Relaxed surfaces of Hf (P4132)

Miller indices refer to the conventional cell with roughly a = 7.7 Å. A slab's termination, or an adsorbate's site, needn't be the most stable one. Unless it was free, the lattice is the bulk crystal's, which may come from another functional.

A (310) slab (Hf100), relaxed in r2SCAN with the first 32 atoms held:
100
Lattice="7.6631 0 0 0 24.233 0 0 0 26.8133" pbc="T T F"
Hf 3.233 14.994 11.21
Hf 2.515 21.052 11.21
Hf 4.789 23.421 11.396
Hf 1.589 2.623 11.582
Hf 3.505 18.182 11.789
Hf 5.149 6.437 12.043
Hf 1.317 9.314 12.347
Hf 7.337 21.803 12.601
Hf 5.421 13.128 12.808
Hf 0.958 16.564 12.994
Hf 7.064 0.757 13.18
Hf 4.158 1.811 13.207
Hf 6.705 3.828 13.2
Hf 6.346 18.932 13.18
Hf 4.43 20.977 13.255
Hf 6.074 9.287 13.4
Hf 2.242 23.427 13.413
Hf 2.874 4.654 13.613
Hf 0.326 6.671 13.606
Hf 3.233 7.724 13.634
Hf 0.599 11.738 13.558
Hf 2.515 13.782 13.634
Hf 4.789 16.151 13.82
Hf 1.589 19.586 14.006
Hf 3.505 10.912 14.212
Hf 5.149 23.4 14.467
Hf 1.317 2.045 14.77
Hf 7.337 14.533 15.024
Hf 5.421 5.859 15.231
Hf 0.958 9.294 15.417
Hf 6.346 11.662 15.603
Hf 7.064 17.721 15.603
Hf 1.384 23.707 7.667
Hf 7.218 12.134 7.929
Hf 5.473 3.416 8.166
Hf 6.442 9.334 8.27
Hf 7.005 15.327 8.261
Hf 1.246 7.042 8.392
Hf 4.237 11.224 8.455
Hf 4.143 16.324 8.584
Hf 6.378 18.319 8.63
Hf 2.444 4.361 8.7
Hf 0.69 1.994 8.754
Hf 2.079 13.657 8.754
Hf 3.578 22.248 8.786
Hf 6.292 23.899 8.79
Hf 2.998 19.178 8.915
Hf 0.389 21.256 8.95
Hf 4.596 6.5 9.018
Hf 1.459 10.036 9.278
Hf 3.518 1.173 9.419
Hf 5.151 13.621 9.693
Hf 1.277 16.575 9.883
Hf 7.343 4.86 10.159
Hf 5.442 20.466 10.461
Hf 7.056 8 10.618
Hf 1.07 23.884 10.579
Hf 6.327 2.043 10.699
Hf 4.141 9.061 10.72
Hf 6.649 11.085 10.726
Hf 4.333 4 10.765
Hf 2.248 6.422 11.014
Hf 6.073 16.502 10.972
Hf 0.576 19.036 11.041
Hf 2.9 11.891 11.171
Hf 0.281 13.951 11.188
Hf 4.112 18.764 15.625
Hf 6.732 20.823 15.643
Hf 6.079 2.06 15.799
Hf 4.407 13.678 15.772
Hf 2.242 16.212 15.841
Hf 0.501 4.481 16.048
Hf 2.496 6.438 16.115
Hf 2.818 21.629 16.088
Hf 0.31 23.653 16.093
Hf 3.224 0.481 16.195
Hf 4.901 8.83 16.235
Hf 1.61 12.249 16.352
Hf 3.511 3.622 16.655
Hf 5.108 16.14 16.931
Hf 1.32 19.093 17.12
Hf 7.349 7.309 17.395
Hf 5.29 22.679 17.535
Hf 0.764 1.981 17.795
Hf 4.221 11.459 17.863
Hf 6.83 13.536 17.898
Hf 2.46 8.816 18.023
Hf 7.409 10.467 18.027
Hf 6.276 4.121 18.113
Hf 4.522 6.488 18.06
Hf 5.911 19.057 18.059
Hf 2.546 14.395 18.183
Hf 0.312 16.391 18.23
Hf 5.077 1.439 18.421
Hf 0.406 21.491 18.358
Hf 2.611 23.38 18.543
Hf 1.641 5.066 18.648
Hf 3.173 17.388 18.553
Hf 3.386 20.581 18.884
Hf 5.215 9.008 19.147

A (210) slab (Hf60), relaxed in r2SCAN with the first 22 atoms held:
60
Lattice="7.6631 0 0 0 17.1353 0 0 0 25.0668" pbc="T T F"
Hf 4.43 12.263 10.713
Hf 6.346 10.228 10.927
Hf 0.958 7.857 11.078
Hf 5.421 4.43 11.38
Hf 1.317 0.589 11.463
Hf 5.149 14.833 11.569
Hf 1.589 10.992 11.652
Hf 4.789 7.565 11.954
Hf 2.515 5.194 12.105
Hf 0.599 3.159 12.319
Hf 6.074 0.711 12.509
Hf 3.233 16.332 12.962
Hf 3.505 2.434 13.084
Hf 6.705 12.414 13.084
Hf 0.326 15.285 13.084
Hf 7.337 6.134 13.376
Hf 4.158 10.418 13.376
Hf 2.874 13.289 13.376
Hf 7.064 9.371 13.497
Hf 2.242 7.857 13.95
Hf 4.43 5.408 14.14
Hf 6.346 3.374 14.354
Hf 6.208 0.126 7.531
Hf 0.503 14.845 7.839
Hf 1.253 7.255 8.16
Hf 5.559 11.426 8.151
Hf 5.422 4.373 8.32
Hf 1.331 0.736 8.414
Hf 4.956 14.441 8.576
Hf 2.488 12.226 8.728
Hf 0.598 9.901 8.929
Hf 6.183 7.435 9.232
Hf 3.459 6.081 9.613
Hf 3.458 9.312 9.721
Hf 6.607 2.116 9.808
Hf 0.383 4.94 9.789
Hf 4.126 0.127 9.936
Hf 3.015 3.023 10.042
Hf 7.344 12.978 9.988
Hf 6.978 16.293 10
Hf 2.202 14.741 10.459
Hf 1.038 1.052 14.421
Hf 5.341 14.533 14.671
Hf 1.292 11.197 14.814
Hf 1.485 4.085 15.075
Hf 5.092 7.996 15.078
Hf 4.892 0.479 15.332
Hf 2.587 15.288 15.637
Hf 6.03 11.01 15.776
Hf 0.266 8.21 16.131
Hf 0.068 13.557 16.133
Hf 3.568 12.621 16.318
Hf 7.537 16.399 16.297
Hf 4.178 3.396 16.373
Hf 6.587 5.376 16.419
Hf 3.071 9.469 16.387
Hf 2.738 6.44 16.497
Hf 7.159 2.259 16.833
Hf 2.419 0.927 16.983
Hf 5.04 15.392 17.363
